Relaxed structures from a DFT study of an N vacancy near the interface of SiO2 on Si3N4

They can include metastable forms and reference structures, such as a clean host or a free molecule. Learned potentials proposed many of the starting structures, and made any amorphous part.

A periodic cell (H22N161O150Si194, charge -1), relaxed in HSE06:
527
Lattice="11.3 11.3 0 -11.3 11.3 0 0.0291 0.0511 25.4063" pbc="T T T"
Si 1.088 7.992 0.008
Si 0.973 19.261 -0.001
O 8.309 9.214 0.066
O -4.987 10.144 0.147
Si -4.418 8.627 0.25
Si 3.309 9.687 0.211
O -2.243 5.936 0.339
Si -8.098 9.718 0.325
O -0.778 10.605 0.328
O 10.602 10.625 0.293
N 1.842 6.523 0.372
Si 6.763 8.884 0.406
O -2.287 17.2 0.386
N 1.736 17.792 0.354
N -0.67 19.217 0.445
N -0.537 7.91 0.465
O 4.118 11.046 0.534
Si -1.608 2.263 0.654
Si -1.65 13.557 0.72
O 5.064 5.938 0.782
N -7.108 8.367 0.818
O 5.014 17.227 0.757
O -0.174 2.975 0.948
N 4.235 8.368 0.856
N 1.775 9.335 0.875
N 1.665 20.557 0.898
O -0.207 14.266 0.972
Si 6.156 16.11 1.03
Si 1.192 2.048 1.068
N -7.522 11.135 1.095
Si 1.17 13.344 1.078
Si -5.133 16.095 1.092
N -2.961 3.097 1.206
Si 3.512 3.851 1.335
Si 5.592 10.773 1.254
Si -5.788 10.906 1.29
N -2.992 14.392 1.313
Si 3.504 15.14 1.306
Si -1.256 6.641 1.413
Si -1.31 17.934 1.446
N 6.313 12.264 1.529
N -5.022 12.331 1.63
O 2.601 13.835 1.648
N 5.134 14.809 1.619
O -8.701 13.854 1.68
N -6.182 14.818 1.728
N -4.669 7.957 1.826
N -2.016 12.167 1.836
N 9.312 12.183 1.774
N 6.623 7.97 1.901
Si -0.636 11.134 1.895
Si 10.67 11.149 1.861
N -0.061 5.533 2
Si 1.561 6.162 1.986
Si 7.804 12.882 1.982
N -0.104 16.829 2.027
Si 1.525 17.433 1.981
Si -3.51 12.886 2.09
N 0.715 0.901 2.215
N 0.708 12.191 2.219
N 2.737 4.971 2.341
N 2.728 16.26 2.331
N -4.156 5.274 2.382
Si -6.26 8.41 2.378
Si 5.029 8.419 2.438
N -4.17 16.577 2.449
Si 1.432 9.255 2.614
Si 5.558 13.445 2.615
Si 1.305 20.49 2.593
Si -3.229 3.875 2.73
Si -5.769 13.453 2.73
N -0.226 9.786 2.847
N -6.09 10.05 2.804
N 5.158 10.082 2.789
Si -3.255 15.185 2.826
N -0.311 21.094 2.847
Si -3.892 6.907 2.941
N -2.138 7.111 2.89
Si -7.538 11.015 2.891
N -2.16 18.413 2.935
H -0.911 9.048 2.951
Si -3.915 18.216 2.997
H -1.037 20.397 2.966
N 1.523 7.561 3.092
N 1.47 18.842 3.093
N 7.122 13.826 3.308
Si -0.304 4.626 3.441
N -4.214 13.833 3.427
N -8.91 10.18 3.519
Si -0.313 15.914 3.472
H 3.617 18.19 3.472
H 3.473 7.13 3.558
N 2.493 10.139 3.617
N -6.986 12.56 3.636
N 4.425 12.685 3.609
N 0.887 3.425 3.73
N -1.797 3.852 3.701
N -6.895 7.479 3.685
N 4.393 7.497 3.737
N 0.885 14.721 3.72
Si 0.715 1.697 3.831
Si 2.393 4.238 3.843
Si 0.735 12.982 3.846
N -1.803 15.147 3.761
Si 4.141 10.927 3.888
Si 2.395 15.521 3.85
H -1.579 1.836 4.074
H -1.546 13.204 4.102
N -0.831 1.268 4.439
N -0.829 12.585 4.441
Si -1.639 6.718 4.527
N -0.136 5.995 4.631
N -4.477 7.356 4.565
N 6.792 7.361 4.619
Si -1.652 18.002 4.561
N 2.409 5.651 4.739
Si 1.345 6.912 4.74
N 2.42 16.958 4.726
N -0.142 17.288 4.665
Si 1.345 18.203 4.736
N -9.34 12.434 4.908
N 1.969 12.451 4.921
N 3.435 3.512 4.989
N 3.41 14.804 5.016
N -2.849 5.552 5.1
Si -9.405 10.709 5.103
Si 1.914 10.707 5.144
Si 3.589 13.119 5.102
Si -7.774 13.152 5.106
N -2.881 16.843 5.122
Si -6.057 7.184 5.154
Si 5.208 7.186 5.206
H -3.875 13.743 5.213
H 7.392 13.755 5.165
Si -2.276 4.006 5.42
Si -2.275 15.316 5.475
N 0.308 10.437 5.675
N 0.326 21.69 5.666
N -2.038 7.779 5.835
Si -1.019 11.618 5.781
Si 10.279 11.584 5.767
Si -3.511 6.839 5.91
N 8.038 14.008 5.92
Si -3.535 18.13 5.945
N -2.052 19.054 5.871
Si 3.291 4.964 5.97
N -3.236 14 5.974
Si 3.306 16.262 5.957
N 4.865 16.952 6.017
N 4.848 5.639 6.053
N -8.227 10.13 6.24
N 1.86 18.987 6.218
H -0.448 4.959 6.338
N 1.834 7.632 6.252
N -2.388 10.684 6.268
N 8.914 10.657 6.263
H -5.747 10.656 6.431
H -0.467 16.31 6.389
N -6.233 8.261 6.546
N 2.89 10.066 6.459
H 5.585 10.575 6.466
N -1.124 4.26 6.622
N 5.009 8.247 6.594
N -7.127 12.819 6.686
N 4.213 12.833 6.697
N -1.149 15.621 6.68
Si -7.94 8.508 6.794
Si 4.259 11.091 6.779
Si 3.296 8.486 6.895
Si -1.996 9.089 6.88
Si -2.027 20.367 6.905
Si -7.021 11.118 6.972
N -0.575 0.824 7.305
N -0.599 12.162 7.328
N 2.261 5.114 7.376
N -4.295 6.543 7.384
Si 0.367 10.653 7.376
N 2.284 16.462 7.374
Si 5.795 16.556 7.425
N -4.321 17.84 7.417
Si 0.345 21.913 7.372
Si 7.454 13.771 7.52
Si -5.521 16.55 7.456
Si -3.836 13.779 7.56
N 7.666 9.149 7.73
N -3.603 9.153 7.732
Si -3.319 10.887 7.742
Si 7.956 10.885 7.728
N -5.245 14.822 7.656
N 6.067 14.837 7.654
Si 1.839 18.08 7.745
Si 1.804 6.73 7.761
Si -4.966 8.124 7.84
Si 6.293 8.125 7.86
N -0.54 9.288 7.94
N -4.509 12.159 7.921
N 6.791 12.16 7.89
N -0.554 20.566 7.951
N -9.678 11.483 8.136
Si -6.628 13.828 8.092
Si 4.674 13.829 8.086
Si -1.055 3.766 8.22
N 1.598 11.552 8.163
N 0.575 3.126 8.274
N 0.569 14.476 8.286
Si -1.062 15.107 8.267
N 3.172 18.985 8.327
Si 0.52 1.464 8.404
N 3.139 7.598 8.382
Si 0.502 12.812 8.415
N -2.378 2.687 8.471
N -2.389 14.025 8.525
Si 1.945 4.026 8.639
N 4.199 10.828 8.637
Si 1.957 15.359 8.633
N -7.091 10.834 8.7
N 4.914 16.837 8.845
N 4.911 5.495 8.889
N 0.547 6.927 8.942
N -8.045 14.354 8.888
N 3.269 14.391 8.888
N 0.59 18.239 8.942
N 8.859 11.142 9.169
N -2.43 11.159 9.187
Si 5.617 11.638 9.179
Si -5.639 11.658 9.235
Si 0.238 8.597 9.281
Si 0.235 19.889 9.296
Si -8.713 10.953 9.427
Si 2.611 10.965 9.382
Si 4.308 18.306 9.434
Si 4.296 6.966 9.47
N -5.674 8.137 9.456
N 5.601 8.115 9.477
N -1.088 4.819 9.576
Si 9.394 12.736 9.556
Si -1.901 12.757 9.582
H -5.997 16.241 9.641
N -1.094 16.174 9.609
H 5.274 16.266 9.599
N -6.209 13.143 9.717
N 5.092 13.134 9.7
N 1.689 9.544 9.839
N 1.687 20.833 9.862
N -0.226 1.231 9.958
N -0.229 12.586 9.979
H -1.959 4.833 10.085
N 1.695 4.812 10.165
Si 0.225 5.718 10.196
H -1.92 16.115 10.184
N 1.709 16.129 10.168
Si 0.249 17.037 10.209
N -4.835 10.639 10.298
N 6.441 10.636 10.268
Si -7.742 13.574 10.419
Si 3.567 13.579 10.406
Si 8.02 11.174 10.649
Si -3.251 11.174 10.673
N -8.903 12.274 10.664
N 2.409 12.285 10.664
Si -5.426 9.127 10.834
Si 5.851 9.133 10.831
N -0.394 8.677 10.878
N -0.397 19.966 10.889
H -2.506 7.048 11.022
N -2.871 12.869 10.981
N 8.429 12.868 10.954
N 3.871 17.785 11.029
N 3.865 6.459 11.063
H -2.503 18.325 11.051
Si 2.932 16.314 11.345
Si 0.64 0.835 11.357
Si 2.91 5.002 11.357
Si 1.178 9.209 11.438
Si 0.665 12.156 11.35
Si 1.172 20.496 11.458
N -7.639 14.759 11.713
N 3.673 14.769 11.706
N -0.15 6.241 11.831
Si -1.329 7.54 11.751
Si -1.326 18.827 11.771
O -4.25 8.735 11.919
O 7.035 8.738 11.912
N -6.822 9.162 11.906
N 4.464 9.157 11.916
N -0.126 17.546 11.851
N -2.59 10.749 12.226
N 8.69 10.75 12.204
Si -7.531 7.629 12.309
Si 3.756 7.625 12.32
N -10.354 10.658 12.27
N 0.948 10.669 12.258
N 2.03 8.003 12.383
N 2.044 19.309 12.397
Si -2.211 12.461 12.482
Si 9.073 12.457 12.46
N -0.52 1.57 12.579
N -0.51 12.883 12.589
O 2.206 5.399 12.78
O 2.245 16.717 12.778
Si 1.139 6.611 12.919
O -5.697 16.034 12.947
O 5.608 16.036 12.936
Si 1.163 17.911 12.936
Si -3.857 9.933 12.99
Si 7.429 9.933 12.981
N -5.206 11.057 13.024
N 6.082 11.057 13.019
Si -6.772 14.825 13.247
Si 4.526 14.832 13.243
N -1.69 8.164 13.307
Si -6.68 10.235 13.301
Si 4.608 10.236 13.302
N -1.693 19.461 13.319
H -1.128 8.987 13.497
O -8.027 11.118 13.5
O 3.267 11.123 13.508
H -1.132 20.284 13.51
O 8.037 12.933 13.644
O -5.885 13.537 13.585
O 5.408 13.54 13.586
N -6.638 7.051 13.75
O -3.251 12.93 13.666
N 4.647 7.049 13.764
Si -9.585 10.737 13.782
Si 1.705 10.747 13.774
Si -5.287 5.96 13.911
O -3.84 6.749 13.89
Si -4.783 12.441 13.943
Si 6.508 12.442 13.934
Si -5.301 17.262 13.925
O -3.852 18.05 13.907
Si 0.109 1.857 14.117
Si 0.119 13.179 14.122
O 1.169 3.066 14.188
O 1.177 14.39 14.194
O 0.832 6.887 14.501
Si -2.885 7.943 14.509
O 0.853 18.187 14.517
Si -2.894 19.248 14.516
O 3.591 3.721 14.601
N -3.728 9.441 14.64
N 7.565 9.446 14.635
O -10.362 11.857 14.611
O 0.941 11.871 14.611
O 3.598 15.034 14.606
O 1.521 9.428 14.656
O 1.544 20.725 14.677
N -6.447 9.548 14.889
N 4.847 9.55 14.892
O -1.057 2.111 15.182
Si -6.772 7.92 15.236
Si 4.512 7.925 15.245
O -1.043 13.451 15.19
O -5.098 5.165 15.322
O -5.119 16.47 15.34
Si 2.236 3.282 15.4
Si 1.526 8.028 15.438
Si 2.241 14.602 15.409
O -4.901 11.832 15.457
O 6.398 11.835 15.451
Si 1.549 19.325 15.46
Si -5.01 10.195 15.617
Si 6.285 10.199 15.614
O 3.042 7.639 15.83
O 3.065 18.927 15.836
O -2.186 7.77 15.953
O -2.187 19.084 15.96
O -8.874 13.18 16.244
O 2.415 13.194 16.249
O -5.651 7.409 16.321
O 5.626 7.414 16.337
O 1.523 4.366 16.424
O 1.535 15.689 16.439
Si -4.959 5.979 16.706
Si -4.969 17.29 16.72
Si -1.061 1.983 16.782
O -0.78 5.824 16.833
Si -1.052 13.303 16.788
O -0.79 17.125 16.836
O 0.806 8.264 16.856
O 0.84 19.56 16.884
Si -1.995 6.806 17.231
O -5.14 9.982 17.232
O 6.159 9.984 17.23
O 8.757 12.837 17.168
O -2.542 12.878 17.167
Si -1.999 18.115 17.235
O 0.102 0.995 17.29
O -3.466 6.105 17.328
O 0.087 12.279 17.277
O -3.47 17.418 17.326
Si 0.209 4.666 17.365
Si -9.592 12.218 17.388
Si 1.693 12.21 17.371
Si 0.22 15.987 17.383
O -0.754 3.389 17.467
O -9.327 10.597 17.509
O 1.968 10.589 17.477
O -0.711 14.688 17.503
O 5.479 16.445 17.746
O -5.806 16.46 17.781
Si 1.226 9.258 18.078
Si 1.228 20.566 18.108
O -6.583 14.147 18.436
O 4.686 14.113 18.391
Si 7.979 13.102 18.547
Si -5.45 10.796 18.604
Si 5.841 10.788 18.605
Si -3.306 13.109 18.558
O -3.992 14.575 18.626
O 7.28 14.564 18.583
O -1.643 7.527 18.652
O -0.186 9.694 18.747
O -6.897 11.503 18.749
O -4.443 12.021 18.701
O 6.843 12.016 18.71
O -9.006 12.906 18.735
O 2.269 12.88 18.732
Si 5.808 15.228 18.738
O -1.651 18.838 18.659
O 4.388 11.482 18.752
Si -5.455 15.258 18.785
O -0.197 21.003 18.751
O 0.617 5.036 18.865
O 0.607 16.398 18.881
O 2.128 8.388 19.135
Si 3.831 12.957 19.137
Si -7.444 12.976 19.15
O 2.107 19.715 19.199
Si -1.321 8.855 19.545
Si -1.327 20.164 19.554
O -2.229 12.802 19.713
O 9.055 12.831 19.712
O -2.734 9.597 19.765
O 8.564 9.616 19.774
O -5.258 9.863 19.92
O 6.039 9.859 19.924
O 3.884 6.578 20.201
O 5.748 15.946 20.176
O -5.473 16 20.217
O 3.841 17.891 20.236
Si 2.525 7.456 20.419
Si 0.766 4.953 20.464
Si 0.742 16.277 20.482
Si 2.499 18.786 20.488
O 1.886 3.821 20.728
O -7.351 13.415 20.701
O 3.919 13.414 20.682
O 1.85 15.126 20.715
O 1.329 6.433 20.849
Si -3.926 9.861 20.846
Si 7.37 9.888 20.851
O 1.307 17.749 20.908
Si 4.892 5.671 21.116
O -0.718 8.748 21.059
Si 4.846 16.927 21.09
O -0.725 20.053 21.069
Si -2.322 12.301 21.248
Si 8.972 12.318 21.243
O -0.618 4.544 21.251
O -0.646 15.851 21.257
Si 3.179 3.272 21.524
O -3.63 11.341 21.489
O 7.651 11.376 21.482
Si 3.133 14.555 21.514
O -1.061 11.367 21.624
O 10.217 11.365 21.616
O 2.846 8.426 21.673
O 2.832 19.769 21.74
O -2.301 2.427 22.041
O 4.042 4.574 21.96
O -5.493 6.538 21.988
O -4.039 8.728 21.995
O 7.277 8.779 22.022
O -2.336 13.722 22.03
O 4.002 15.849 21.96
O 5.793 6.616 22.052
Si -0.475 9.955 22.147
Si -0.509 21.258 22.166
Si -1.218 3.575 22.446
O 1.109 10.235 22.359
Si -1.263 14.878 22.444
O 1.067 21.566 22.405
O -8.591 13.812 22.842
O 2.646 13.786 22.82
Si -4.478 7.422 22.873
Si 6.81 7.516 22.943
Si 2.16 9.145 22.927
O 0.037 2.732 22.989
O -0.025 14.017 22.997
Si 2.139 20.507 22.991
O -3.178 6.532 23.264
O -3.228 17.879 23.353
O -1.179 9.469 23.51
O -1.257 20.774 23.514
O -1.985 15.693 23.642
Si 1.448 2.992 23.696
O -1.93 4.375 23.659
Si 1.394 14.272 23.689
O 1.432 15.953 23.737
O 1.494 4.67 23.766
O 1.247 8.128 23.802
O 1.21 19.458 23.812
O 3.732 6.584 24.039
O 3.251 9.699 23.979
O 3.644 17.883 24.018
O -8.117 9.818 24.079
Si -2.924 5.403 24.415
N -5.182 7.802 24.388
N 6.12 7.992 24.447
Si -2.964 16.701 24.447
Si 2.583 5.553 24.609
Si 2.504 16.841 24.589
H -1.652 1.832 24.684
H -1.739 13.154 24.743
O 1.532 1.924 24.911
O 1.482 13.215 24.912
O -4.339 4.807 24.973
O -4.355 16.062 25.019
Si -6.594 7.182 25.126
Si -1.324 9.284 25.107
Si -1.405 20.653 25.121
O 3.386 4.272 25.198
Si 4.776 7.203 25.16
O 3.319 15.573 25.175
O -2.84 8.885 25.377
